Relaxed structures from a DFT study of Mo on Si's site in SiC (P63mc)

They can include metastable forms and reference structures, such as a clean host or a free molecule. Learned potentials proposed many of the starting structures, and made any amorphous part.

A periodic cell (C200MoSi199, charge +1, net moment 1 μB), relaxed in DD-r2SCAN (15.1% exact exchange):
400
Lattice="15.3472 0 0 -7.6736 13.291 0 0 0 20.0951" pbc="T T T"
Si -0.001 0 -0.001
Si 3.069 0 -0.001
Si 6.138 0 -0.002
Si 9.208 0 -0.002
Si 12.277 0 -0.001
Si -1.536 2.659 0
Si 1.534 2.659 -0.001
Si 4.604 2.659 -0.001
Si 7.674 2.659 -0.002
Si 10.742 2.659 -0.001
Si -3.07 5.317 -0.001
Si -0.001 5.317 -0.001
Si 3.069 5.317 -0.002
Si 6.139 5.317 -0.002
Si 9.208 5.317 -0.001
Si -4.604 7.974 -0.002
Si -1.535 7.975 -0.002
Si 1.535 7.975 -0.001
Si 4.604 7.975 -0.001
Si 7.673 7.974 -0.002
Si -6.14 10.633 -0.001
Si -3.07 10.633 -0.002
Si 3.069 10.633 -0.001
Si 6.138 10.633 -0.002
C 0 0 1.885
C 3.069 0 1.884
C 6.139 0 1.884
C 9.209 0 1.882
C 12.278 0 1.883
C -1.535 2.658 1.884
C 1.535 2.658 1.885
C 4.604 2.658 1.884
C 7.674 2.658 1.883
C 10.743 2.658 1.883
C -3.069 5.316 1.883
C 0 5.316 1.883
C 3.069 5.317 1.882
C 6.139 5.317 1.882
C 9.209 5.316 1.883
C -4.604 7.974 1.883
C -1.535 7.974 1.882
C 1.535 7.975 1.883
C 4.604 7.975 1.883
C 7.674 7.974 1.882
C -6.139 10.633 1.884
C -3.069 10.633 1.884
C 0.001 10.632 1.881
C 3.07 10.633 1.883
C 6.138 10.633 1.882
Si -0.001 1.773 2.51
Si 3.069 1.772 2.509
Si 6.14 1.773 2.508
Si 9.209 1.772 2.51
Si 12.277 1.772 2.511
Si -1.535 4.431 2.511
Si 1.535 4.432 2.509
Si 4.604 4.432 2.507
Si 7.674 4.431 2.509
Si 10.743 4.43 2.51
Si -3.069 7.088 2.51
Si 0.001 7.089 2.509
Si 3.07 7.089 2.51
Si 6.139 7.089 2.509
Si 9.208 7.088 2.509
Si -4.604 9.745 2.508
Si -1.533 9.746 2.507
Si 1.535 9.746 2.509
Si 4.604 9.746 2.51
Si 7.672 9.746 2.507
Si -6.139 12.405 2.509
Si -3.07 12.405 2.509
Si 0.002 12.404 2.507
Si 3.07 12.404 2.509
Si 6.138 12.404 2.509
C 0 1.772 4.402
C 3.07 1.771 4.406
C 6.14 1.772 4.399
C 9.209 1.771 4.401
C 12.278 1.772 4.402
C -1.534 4.43 4.402
C 1.535 4.432 4.401
C 4.605 4.433 4.397
C 7.674 4.43 4.401
C 10.744 4.43 4.402
C -3.068 7.088 4.401
C 0.002 7.088 4.4
C 3.07 7.089 4.401
C 6.139 7.089 4.4
C 9.209 7.088 4.401
C -4.604 9.746 4.399
C -1.531 9.745 4.397
C 1.536 9.746 4.4
C 4.604 9.746 4.401
C 7.671 9.745 4.398
C -6.138 12.405 4.406
C -3.069 12.405 4.406
C 0.004 12.403 4.397
C 3.071 12.404 4.4
C 6.138 12.404 4.401
Si 3.069 0 5.019
Si 9.211 -0.001 5.018
Si 12.277 0 5.019
Si 15.343 0 5.014
Si -1.536 2.659 5.021
Si 1.533 2.662 5.014
Si 4.607 2.664 5.01
Si 7.676 2.659 5.019
Si 10.743 2.658 5.021
Si -3.069 5.316 5.021
Si 0 5.318 5.019
Si 3.07 5.318 5.019
Si 6.14 5.318 5.018
Si 9.209 5.316 5.02
Si -4.603 7.972 5.019
Si -1.532 7.973 5.018
Si 1.536 7.974 5.02
Si 4.605 7.974 5.02
Si 7.673 7.973 5.018
Si -3.064 10.627 5.01
Si 0.003 10.631 5.018
Si 3.07 10.632 5.02
Si 6.138 10.631 5.019
Si 9.204 10.627 5.01
Si -1.527 13.289 5.01
C 3.071 -0.001 6.941
C -1.535 2.659 6.909
C 1.533 2.665 6.906
C 4.607 2.669 6.895
C 7.675 2.658 6.906
C 10.744 2.658 6.907
C -3.069 5.316 6.907
C 0.001 5.318 6.905
C 3.07 5.317 6.906
C 6.14 5.318 6.904
C 9.209 5.316 6.906
C -4.603 7.973 6.906
C -1.531 7.972 6.904
C 1.537 7.974 6.906
C 4.605 7.974 6.906
C 7.673 7.973 6.904
C -3.059 10.624 6.896
C 0.003 10.631 6.905
C 3.071 10.631 6.906
C 6.139 10.632 6.906
C 9.201 10.625 6.895
C -1.522 13.287 6.896
C 1.539 13.289 6.904
C 4.603 13.289 6.905
C 7.667 13.289 6.906
Si 1.51 0.9 7.505
Si 4.638 0.904 7.493
Si 7.685 0.886 7.53
Si 10.744 0.886 7.533
Si 13.802 0.888 7.534
Si 3.071 3.55 7.529
Si 9.211 3.545 7.534
Si 12.276 3.545 7.535
Si -0.006 3.552 7.534
Si 6.145 3.55 7.529
Si -1.534 6.202 7.533
Si 1.535 6.204 7.534
Si 4.606 6.204 7.533
Si 7.675 6.202 7.532
Si 10.744 6.2 7.534
Si -3.064 8.851 7.53
Si 0.003 8.858 7.533
Si 3.071 8.86 7.534
Si 6.138 8.859 7.533
Si 9.206 8.852 7.529
Si -4.603 11.481 7.493
Si -1.527 11.515 7.528
Si 1.539 11.517 7.533
Si 4.603 11.518 7.534
Si 7.67 11.515 7.529
C 4.717 0.929 9.379
C 7.698 0.887 9.423
C 10.743 0.888 9.424
C 13.788 0.89 9.426
C 1.419 0.953 9.416
C 3.072 3.546 9.424
C 9.21 3.546 9.425
C 12.274 3.546 9.426
C -0.015 3.564 9.426
C 6.149 3.555 9.422
C -1.536 6.202 9.424
C 1.535 6.203 9.426
C 4.606 6.204 9.425
C 7.676 6.201 9.424
C 10.743 6.2 9.425
C -3.058 8.839 9.423
C 9.205 8.847 9.422
C 0.004 8.857 9.425
C 3.071 8.86 9.425
C 6.139 8.859 9.425
C -4.584 11.4 9.379
C -1.525 11.513 9.424
C 1.54 11.517 9.425
C 4.604 11.518 9.426
C 7.673 11.516 9.424
Mo 3.06 0.005 9.969
Si 7.682 2.66 10.048
Si 10.742 2.659 10.048
Si -3.071 5.317 10.048
Si 3.071 5.327 10.049
Si 6.142 5.325 10.049
Si 9.209 5.316 10.047
Si -1.525 7.965 10.049
Si 1.539 7.975 10.048
Si 4.604 7.975 10.048
Si 7.668 7.967 10.049
Si 10.745 7.966 10.048
Si 0.013 10.625 10.048
Si 3.071 10.63 10.048
Si 6.131 10.626 10.049
Si 1.548 13.287 10.049
Si 1.516 2.716 10.062
Si 4.619 2.696 10.055
Si 13.803 2.664 10.05
Si -0.005 5.33 10.051
Si -3.031 10.591 10.057
Si 9.183 10.601 10.055
Si -1.48 13.279 10.057
Si 4.59 13.288 10.051
Si 7.615 13.278 10.062
C 6.142 0 11.933
C 9.209 -0.001 11.932
C 12.272 -0.001 11.934
C 1.53 2.67 11.937
C 4.607 2.662 11.931
C 7.674 2.658 11.93
C 10.742 2.659 11.931
C 13.81 2.66 11.932
C -3.07 5.317 11.931
C -0.002 5.321 11.934
C 3.069 5.318 11.932
C 6.14 5.318 11.931
C 9.208 5.317 11.93
C -4.604 7.974 11.93
C -1.534 7.975 11.932
C 1.535 7.975 11.932
C 4.604 7.975 11.932
C 7.672 7.973 11.931
C -3.068 10.631 11.933
C 0.001 10.632 11.932
C 3.069 10.632 11.932
C 6.137 10.632 11.932
C 9.206 10.628 11.931
C 7.661 13.29 11.937
C 3.045 0.013 11.979
Si -0.007 1.776 12.567
Si 3.068 1.805 12.579
Si 6.143 1.776 12.564
Si 9.209 1.772 12.562
Si 12.274 1.773 12.563
Si -1.537 4.433 12.563
Si 1.531 4.444 12.569
Si 4.606 4.44 12.565
Si 7.675 4.432 12.562
Si 10.742 4.431 12.561
Si -3.069 7.088 12.562
Si 0 7.092 12.565
Si 3.07 7.092 12.563
Si 6.138 7.089 12.563
Si 9.208 7.087 12.562
Si -4.605 9.741 12.564
Si -1.528 9.742 12.567
Si 1.537 9.746 12.563
Si 4.602 9.745 12.563
Si 7.666 9.74 12.565
Si -6.168 12.39 12.579
Si -3.054 12.396 12.566
Si 0.007 12.402 12.567
Si 3.067 12.403 12.565
Si 6.126 12.402 12.569
C 6.137 1.774 14.45
C 7.673 4.431 14.45
C 10.742 4.431 14.45
C 9.208 7.089 14.45
C -4.606 9.748 14.45
C -3.073 12.407 14.449
C -0.002 1.773 14.452
C 3.067 1.78 14.459
C 9.207 1.772 14.45
C 12.276 1.772 14.451
C -1.536 4.432 14.451
C 1.533 4.435 14.454
C 4.604 4.432 14.451
C -3.07 7.09 14.45
C -0.001 7.091 14.452
C 3.069 7.09 14.451
C 6.138 7.089 14.451
C -1.535 9.748 14.452
C 1.534 9.747 14.451
C 4.603 9.747 14.451
C 7.671 9.746 14.451
C -6.148 12.403 14.459
C -0.001 12.405 14.452
C 3.067 12.405 14.452
C 6.134 12.405 14.454
Si 3.064 0.003 15.073
Si 6.14 0.003 15.074
Si 9.208 0.001 15.074
Si 12.274 0.001 15.075
Si 15.339 0.002 15.079
Si 1.529 2.664 15.079
Si 4.606 2.663 15.078
Si 7.674 2.66 15.073
Si 10.742 2.659 15.073
Si 13.809 2.66 15.074
Si -3.071 5.317 15.073
Si -0.003 5.319 15.075
Si 3.069 5.319 15.075
Si 6.14 5.318 15.074
Si 9.208 5.317 15.072
Si -1.536 7.974 15.074
Si 1.534 7.976 15.074
Si 4.603 7.975 15.074
Si 7.673 7.973 15.074
Si 10.742 7.973 15.073
Si -3.071 10.631 15.074
Si 0 10.633 15.075
Si 3.068 10.633 15.074
Si 6.136 10.632 15.075
Si 9.205 10.629 15.078
C 3.067 0.001 16.954
C 6.137 0.001 16.955
C 9.207 0.001 16.956
C 12.276 0.001 16.957
C 15.345 0.001 16.958
C -1.536 2.659 16.956
C 1.533 2.66 16.958
C 4.604 2.659 16.957
C 7.672 2.659 16.955
C 10.742 2.659 16.955
C -3.071 5.317 16.955
C -0.002 5.318 16.957
C 3.069 5.317 16.957
C 6.138 5.317 16.956
C 9.208 5.317 16.955
C -4.605 7.975 16.955
C -1.536 7.975 16.956
C 1.534 7.975 16.956
C 4.603 7.975 16.956
C 7.673 7.975 16.956
C -6.14 10.633 16.958
C -3.071 10.634 16.955
C -0.001 10.633 16.956
C 3.069 10.633 16.956
C 6.138 10.633 16.957
Si 1.533 0.887 17.586
Si 4.603 0.887 17.585
Si 7.673 0.887 17.584
Si 10.742 0.887 17.585
Si 13.81 0.887 17.587
Si -0.002 3.546 17.587
Si 3.068 3.546 17.586
Si 6.139 3.545 17.586
Si 9.208 3.545 17.584
Si 12.276 3.545 17.585
Si -1.536 6.203 17.585
Si 1.534 6.203 17.585
Si 4.604 6.203 17.585
Si 7.673 6.203 17.584
Si 10.742 6.203 17.584
Si -3.07 8.861 17.584
Si -0.001 8.861 17.585
Si 3.069 8.861 17.585
Si 6.138 8.861 17.585
Si 9.207 8.86 17.586
Si -4.606 11.52 17.585
Si -1.535 11.519 17.584
Si 1.534 11.519 17.585
Si 4.603 11.519 17.585
Si 7.672 11.519 17.586
C 1.534 0.886 19.475
C 4.603 0.886 19.474
C 7.673 0.886 19.473
C 10.742 0.887 19.474
C 13.812 0.887 19.475
C -0.001 3.545 19.475
C 3.069 3.545 19.475
C 6.138 3.545 19.474
C 9.208 3.545 19.473
C 12.277 3.545 19.474
C -1.536 6.203 19.474
C 1.534 6.203 19.474
C 4.604 6.203 19.474
C 7.673 6.203 19.473
C 10.743 6.203 19.473
C -3.07 8.861 19.473
C 0 8.861 19.473
C 3.069 8.861 19.474
C 6.139 8.861 19.474
C 9.208 8.861 19.474
C -4.605 11.52 19.474
C -1.535 11.519 19.473
C 1.534 11.519 19.473
C 4.604 11.519 19.474
C 7.673 11.519 19.475
Si 0 10.633 20.093

A periodic cell (C200MoSi199, net moment 2 μB), relaxed in DD-r2SCAN (15.1% exact exchange):
400
Lattice="15.3472 0 0 -7.6736 13.291 0 0 0 20.0951" pbc="T T T"
Si 0 0 0
Si 3.069 0 0
Si 6.138 0 0
Si 9.208 0.001 -0.001
Si 12.277 0.001 -0.001
Si -1.536 2.659 0
Si 1.535 2.658 0
Si 4.604 2.658 0
Si 7.674 2.659 0
Si 10.743 2.659 -0.001
Si -3.07 5.316 -0.001
Si -0.001 5.317 -0.001
Si 6.139 5.317 -0.001
Si 9.208 5.316 -0.001
Si -4.604 7.974 0
Si -1.535 7.974 -0.001
Si 1.534 7.975 -0.002
Si 4.604 7.975 -0.002
Si 7.673 7.974 -0.001
Si -6.139 10.633 0
Si -3.07 10.633 0
Si 0 10.633 -0.002
Si 3.069 10.633 -0.002
Si 6.138 10.633 -0.002
C 0 0 1.885
C 3.069 0 1.885
C 6.138 0 1.885
C 9.209 0 1.882
C 12.277 0 1.882
C -1.536 2.659 1.883
C 1.535 2.658 1.885
C 4.603 2.658 1.885
C 7.674 2.659 1.883
C 10.743 2.659 1.883
C -3.07 5.317 1.883
C -0.001 5.317 1.882
C 3.069 5.318 1.881
C 6.139 5.317 1.882
C 9.208 5.317 1.883
C -4.604 7.974 1.883
C -1.535 7.974 1.882
C 1.535 7.975 1.882
C 4.604 7.975 1.882
C 7.673 7.974 1.882
C -6.139 10.633 1.885
C -3.069 10.633 1.885
C 0.001 10.632 1.881
C 3.069 10.633 1.882
C 6.138 10.632 1.881
Si -0.001 1.773 2.51
Si 3.069 1.771 2.514
Si 6.14 1.773 2.51
Si 9.208 1.772 2.511
Si 12.277 1.772 2.511
Si -1.535 4.431 2.511
Si 1.535 4.432 2.508
Si 4.604 4.432 2.508
Si 7.673 4.431 2.511
Si 10.743 4.431 2.512
Si -3.07 7.089 2.511
Si 0 7.089 2.51
Si 3.069 7.089 2.51
Si 6.138 7.089 2.51
Si 9.208 7.089 2.511
Si -4.604 9.746 2.51
Si -1.533 9.746 2.508
Si 1.535 9.747 2.51
Si 4.603 9.747 2.51
Si 7.672 9.746 2.508
Si -6.138 12.406 2.514
Si -3.071 12.406 2.514
Si 0.001 12.404 2.508
Si 3.069 12.405 2.51
Si 6.137 12.404 2.508
C -0.001 1.773 4.399
C 3.069 1.771 4.407
C 6.14 1.773 4.399
C 9.208 1.772 4.401
C 12.277 1.772 4.401
C -1.535 4.431 4.401
C 1.535 4.435 4.396
C 4.604 4.435 4.396
C 7.673 4.431 4.401
C 10.743 4.431 4.402
C -3.069 7.089 4.401
C 0.001 7.089 4.399
C 3.069 7.09 4.4
C 6.138 7.089 4.399
C 9.208 7.089 4.401
C -4.604 9.746 4.399
C -1.531 9.745 4.396
C 1.535 9.746 4.4
C 4.603 9.746 4.4
C 7.67 9.745 4.396
C -6.138 12.406 4.407
C -3.071 12.406 4.407
C 0.003 12.403 4.396
C 3.069 12.404 4.399
C 6.135 12.403 4.396
Si 3.069 0 5.037
Si 9.209 -0.001 5.02
Si 12.276 -0.001 5.02
Si -1.536 2.659 5.022
Si 1.533 2.665 5.015
Si 4.606 2.665 5.015
Si 7.674 2.659 5.022
Si 10.743 2.658 5.023
Si -3.07 5.317 5.023
Si 0 5.318 5.02
Si 3.069 5.319 5.02
Si 6.138 5.318 5.02
Si 9.208 5.317 5.023
Si -4.604 7.974 5.022
Si -1.533 7.974 5.02
Si 1.535 7.975 5.021
Si 4.603 7.975 5.021
Si 7.672 7.974 5.02
Si -3.065 10.628 5.015
Si 0.002 10.632 5.02
Si 3.069 10.633 5.021
Si 6.137 10.632 5.02
Si 9.203 10.628 5.015
Si -1.529 13.29 5.015
Si 7.667 13.29 5.015
C -1.536 2.659 6.907
C 1.531 2.672 6.892
C 4.607 2.672 6.892
C 7.674 2.659 6.907
C 10.743 2.658 6.907
C -3.069 5.317 6.907
C 0 5.32 6.903
C 3.069 5.319 6.905
C 6.139 5.32 6.903
C 9.208 5.317 6.907
C -4.604 7.974 6.907
C -1.532 7.973 6.903
C 1.535 7.975 6.905
C 4.603 7.975 6.905
C 7.67 7.973 6.903
C -3.06 10.623 6.892
C 0.002 10.632 6.905
C 3.069 10.632 6.905
C 6.137 10.632 6.905
C 9.198 10.623 6.892
C -1.522 13.287 6.892
C 1.538 13.289 6.903
C 4.601 13.289 6.903
C 7.66 13.287 6.892
C 3.069 0 6.954
Si 1.497 0.908 7.515
Si 4.641 0.908 7.515
Si 7.682 0.885 7.534
Si 10.743 0.885 7.534
Si 13.804 0.885 7.534
Si 3.069 3.547 7.531
Si 9.209 3.545 7.536
Si 12.276 3.545 7.536
Si -0.004 3.552 7.534
Si 6.142 3.552 7.534
Si -1.534 6.203 7.534
Si 1.534 6.204 7.534
Si 4.604 6.204 7.534
Si 7.673 6.203 7.534
Si 10.743 6.201 7.536
Si -3.065 8.854 7.534
Si 0.001 8.86 7.534
Si 3.069 8.861 7.535
Si 6.137 8.86 7.534
Si 9.203 8.854 7.534
Si -4.604 11.476 7.515
Si -1.533 11.518 7.531
Si 1.536 11.518 7.534
Si 4.603 11.518 7.534
Si 7.672 11.518 7.531
C 7.704 0.888 9.424
C 10.743 0.887 9.424
C 13.781 0.888 9.424
C 1.389 0.97 9.374
C 4.75 0.97 9.374
C 3.069 3.547 9.424
C 9.211 3.546 9.425
C 12.274 3.546 9.425
C -0.017 3.57 9.424
C 6.155 3.57 9.424
C -1.536 6.202 9.424
C 1.534 6.205 9.426
C 4.604 6.205 9.426
C 7.674 6.202 9.424
C 10.743 6.199 9.425
C -3.056 8.833 9.424
C 9.194 8.833 9.424
C 0.002 8.859 9.426
C 3.069 8.861 9.425
C 6.136 8.859 9.426
C -4.604 11.351 9.374
C -1.533 11.518 9.424
C 1.537 11.518 9.426
C 4.601 11.518 9.426
C 7.671 11.518 9.424
Mo 3.069 0 9.955
Si 9.22 -0.001 10.049
Si 12.265 -0.001 10.049
Si 7.68 2.662 10.046
Si 10.743 2.659 10.047
Si 13.806 2.662 10.046
Si -3.07 5.316 10.046
Si -0.005 5.328 10.049
Si 3.069 5.321 10.047
Si 6.143 5.328 10.049
Si 9.208 5.316 10.046
Si -1.528 7.965 10.049
Si 1.536 7.976 10.047
Si 4.602 7.976 10.047
Si 7.666 7.965 10.049
Si 10.743 7.968 10.046
Si 0.004 10.631 10.047
Si 3.069 10.631 10.047
Si 6.135 10.631 10.047
Si 6.181 0.002 10.051
Si 15.305 0.002 10.051
Si 1.512 2.694 10.051
Si 4.627 2.694 10.051
Si -3.05 10.596 10.051
Si 9.189 10.596 10.051
C 6.144 -0.001 11.935
C 9.211 -0.001 11.933
C 12.275 -0.001 11.933
C 15.342 -0.001 11.935
C -1.535 2.659 11.931
C 1.533 2.664 11.935
C 4.606 2.664 11.935
C 7.674 2.659 11.931
C 10.743 2.658 11.931
C -3.07 5.317 11.931
C 0 5.32 11.933
C 3.069 5.318 11.932
C 6.139 5.32 11.933
C 9.208 5.317 11.931
C -4.604 7.974 11.931
C -1.532 7.973 11.933
C 1.535 7.975 11.932
C 4.603 7.975 11.932
C 7.671 7.973 11.933
C -3.066 10.629 11.935
C 0.001 10.632 11.932
C 3.069 10.633 11.932
C 6.137 10.632 11.932
C 9.205 10.629 11.935
C 3.069 0 12.023
Si -0.001 1.773 12.561
Si 3.069 1.781 12.575
Si 6.139 1.773 12.561
Si 9.209 1.772 12.56
Si 12.277 1.772 12.56
Si -1.535 4.431 12.56
Si 1.533 4.434 12.564
Si 4.605 4.434 12.564
Si 7.673 4.431 12.56
Si 10.743 4.431 12.559
Si -3.069 7.089 12.56
Si 0.001 7.089 12.563
Si 3.069 7.09 12.561
Si 6.138 7.089 12.563
Si 9.207 7.089 12.56
Si -4.604 9.746 12.561
Si -1.532 9.744 12.564
Si 1.535 9.747 12.561
Si 4.603 9.747 12.561
Si 7.671 9.744 12.564
Si -6.146 12.401 12.575
Si -3.063 12.401 12.575
Si 0.003 12.404 12.564
Si 3.069 12.404 12.563
Si 6.135 12.404 12.564
C 10.743 4.431 14.45
C 0 1.772 14.452
C 3.069 1.782 14.465
C 6.138 1.772 14.452
C 9.208 1.772 14.45
C 12.277 1.772 14.45
C -1.535 4.431 14.45
C 1.534 4.433 14.453
C 4.604 4.433 14.453
C 7.673 4.431 14.45
C -3.07 7.089 14.45
C 0 7.089 14.452
C 3.069 7.089 14.451
C 6.138 7.089 14.452
C 9.208 7.089 14.45
C -4.604 9.748 14.452
C -1.533 9.745 14.453
C 1.535 9.747 14.451
C 4.603 9.747 14.451
C 7.672 9.745 14.453
C -6.147 12.4 14.465
C -3.061 12.4 14.465
C 0.002 12.405 14.453
C 3.069 12.405 14.452
C 6.136 12.405 14.453
Si 3.069 0 15.07
Si 6.142 0 15.077
Si 9.209 0 15.072
Si 12.277 0 15.072
Si 15.344 0 15.077
Si -1.535 2.658 15.072
Si 1.534 2.661 15.077
Si 4.605 2.661 15.077
Si 7.673 2.658 15.072
Si 10.743 2.659 15.071
Si -3.07 5.317 15.071
Si -0.001 5.317 15.072
Si 3.069 5.318 15.073
Si 6.139 5.317 15.072
Si 9.208 5.317 15.071
Si -4.604 7.975 15.072
Si -1.535 7.974 15.072
Si 1.535 7.975 15.072
Si 4.604 7.975 15.072
Si 7.673 7.974 15.072
Si -3.068 10.631 15.077
Si 0.001 10.633 15.073
Si 3.069 10.633 15.072
Si 6.138 10.633 15.073
Si 9.206 10.631 15.077
C -0.002 0.001 16.96
C 3.069 0 16.957
C 6.14 0.001 16.96
C 9.208 0.001 16.956
C 12.277 0.001 16.956
C -1.535 2.659 16.956
C 1.533 2.659 16.96
C 4.605 2.659 16.96
C 7.674 2.659 16.956
C 10.743 2.659 16.955
C -3.07 5.317 16.955
C -0.001 5.317 16.956
C 3.069 5.317 16.956
C 6.139 5.317 16.956
C 9.208 5.317 16.955
C -4.604 7.974 16.956
C -1.535 7.974 16.956
C 1.535 7.975 16.956
C 4.604 7.975 16.956
C 7.674 7.974 16.956
C -6.139 10.631 16.96
C -3.07 10.631 16.96
C 0 10.633 16.956
C 3.069 10.633 16.956
C 6.138 10.633 16.956
Si 1.534 0.886 17.585
Si 4.604 0.886 17.585
Si 7.674 0.887 17.586
Si 10.743 0.887 17.584
Si 13.811 0.887 17.586
Si -0.001 3.545 17.586
Si 3.069 3.545 17.585
Si 6.139 3.545 17.586
Si 9.208 3.545 17.583
Si 12.277 3.545 17.583
Si -1.535 6.202 17.584
Si 1.534 6.203 17.584
Si 4.604 6.203 17.584
Si 7.674 6.202 17.584
Si 10.743 6.202 17.583
Si -3.07 8.86 17.586
Si 0 8.861 17.584
Si 3.069 8.861 17.584
Si 6.139 8.861 17.584
Si 9.208 8.86 17.586
Si -4.604 11.519 17.585
Si -1.535 11.519 17.585
Si 1.535 11.519 17.584
Si 4.604 11.519 17.584
Si 7.673 11.519 17.585
C 1.535 0.886 19.475
C 4.604 0.886 19.475
C 7.674 0.887 19.475
C 10.743 0.887 19.473
C 13.812 0.887 19.475
C -0.001 3.545 19.475
C 3.069 3.545 19.475
C 6.139 3.545 19.475
C 9.208 3.545 19.473
C 12.277 3.545 19.473
C -1.536 6.202 19.473
C 1.534 6.203 19.473
C 4.604 6.203 19.473
C 7.674 6.202 19.473
C 10.743 6.202 19.473
C -3.07 8.86 19.475
C 0 8.861 19.473
C 3.069 8.861 19.473
C 6.139 8.861 19.473
C 9.208 8.86 19.475
C -4.604 11.519 19.475
C -1.535 11.519 19.475
C 1.535 11.519 19.473
C 4.604 11.519 19.473
C 7.673 11.519 19.475
Si 3.069 5.317 20.093
